Relaxed structures: BaPbPI

In BaPbPI, every I atom was replaced by Cl or Br. Each began in the structure of BaPbPI, and the atoms and the lattice relaxed within its symmetry.

BaPbPI (Pmm2), unstable to distortion according to a learned potential, relaxed in r2SCAN (VASP):
{"group": "Pmm2", "cell": {"a": 4.327, "b": 5.212, "c": 8.503}, "sites": [["Ba", "1d", 0.5, 0.5, 0.119], ["I", "1b", 0, 0.5, 0.8177], ["P", "1c", 0.5, 0, 0.3155], ["Pb", "1a", 0, 0, 0.5116]]}

BaPbPI (Pmm2), unstable to distortion according to a learned potential, relaxed in PBEsol (VASP):
{"group": "Pmm2", "cell": {"a": 4.289, "b": 5.179, "c": 8.199}, "sites": [["Ba", "1d", 0.5, 0.5, 0.1196], ["I", "1b", 0, 0.5, 0.8103], ["P", "1c", 0.5, 0, 0.3152], ["Pb", "1a", 0, 0, 0.5187]]}

BaPbPI (Pmm2), unstable to distortion according to a learned potential, relaxed in PBEsol+D3(BJ) (GPAW):
{"group": "Pmm2", "cell": {"a": 4.218, "b": 4.972, "c": 8.478}, "sites": [["Ba", "1d", 0.5, 0.5, 0.1141], ["I", "1b", 0, 0.5, 0.8163], ["P", "1c", 0.5, 0, 0.3181], ["Pb", "1a", 0, 0, 0.5152]]}

BaPbPI (Pmm2), unstable to distortion according to a learned potential, relaxed in TPSS (VASP):
{"group": "Pmm2", "cell": {"a": 4.395, "b": 5.25, "c": 8.51}, "sites": [["Ba", "1d", 0.5, 0.5, 0.1194], ["I", "1b", 0, 0.5, 0.8197], ["P", "1c", 0.5, 0, 0.3144], ["Pb", "1a", 0, 0, 0.5104]]}

BaPbPBr (Pmm2), relaxed in PBEsol (VASP):
{"group": "Pmm2", "cell": {"a": 4.238, "b": 5.237, "c": 7.67}, "sites": [["Ba", "1d", 0.5, 0.5, 0.1061], ["Br", "1b", 0, 0.5, 0.8129], ["P", "1c", 0.5, 0, 0.3127], ["Pb", "1a", 0, 0, 0.5321]]}

BaPbPBr (Pmm2), relaxed in PBEsol+D3(BJ) (GPAW):
{"group": "Pmm2", "cell": {"a": 4.179, "b": 5.109, "c": 7.805}, "sites": [["Ba", "1d", 0.5, 0.5, 0.1032], ["Br", "1b", 0, 0.5, 0.8146], ["P", "1c", 0.5, 0, 0.3149], ["Pb", "1a", 0, 0, 0.5311]]}

BaPbPBr (Pmm2), relaxed in TPSS (VASP):
{"group": "Pmm2", "cell": {"a": 4.336, "b": 5.252, "c": 8.124}, "sites": [["Ba", "1d", 0.5, 0.5, 0.105], ["Br", "1b", 0, 0.5, 0.8284], ["P", "1c", 0.5, 0, 0.3118], ["Pb", "1a", 0, 0, 0.5185]]}

BaPbPBr (Pmm2), held on the lattice of BaPbPI, relaxed in r2SCAN (VASP):
{"group": "Pmm2", "cell": {"a": 4.326, "b": 5.213, "c": 8.502}, "sites": [["Ba", "1d", 0.5, 0.5, 0.1044], ["Br", "1b", 0, 0.5, 0.8415], ["P", "1c", 0.5, 0, 0.3112], ["Pb", "1a", 0, 0, 0.5066]]}

BaPbPBr (Pmm2), held on the lattice of BaPbPI, relaxed in PBEsol (VASP):
{"group": "Pmm2", "cell": {"a": 4.289, "b": 5.179, "c": 8.199}, "sites": [["Ba", "1d", 0.5, 0.5, 0.104], ["Br", "1b", 0, 0.5, 0.8331], ["P", "1c", 0.5, 0, 0.3118], ["Pb", "1a", 0, 0, 0.5149]]}

BaPbPBr (Pmm2), held on the lattice of BaPbPI, relaxed in PBEsol+D3(BJ) (GPAW):
{"group": "Pmm2", "cell": {"a": 4.218, "b": 4.972, "c": 8.478}, "sites": [["Ba", "1d", 0.5, 0.5, 0.1005], ["Br", "1b", 0, 0.5, 0.8348], ["P", "1c", 0.5, 0, 0.3155], ["Pb", "1a", 0, 0, 0.513]]}

BaPbPBr (Pmm2), held on the lattice of BaPbPI, relaxed in TPSS (VASP):
{"group": "Pmm2", "cell": {"a": 4.395, "b": 5.252, "c": 8.506}, "sites": [["Ba", "1d", 0.5, 0.5, 0.1051], ["Br", "1b", 0, 0.5, 0.8458], ["P", "1c", 0.5, 0, 0.3092], ["Pb", "1a", 0, 0, 0.5037]]}
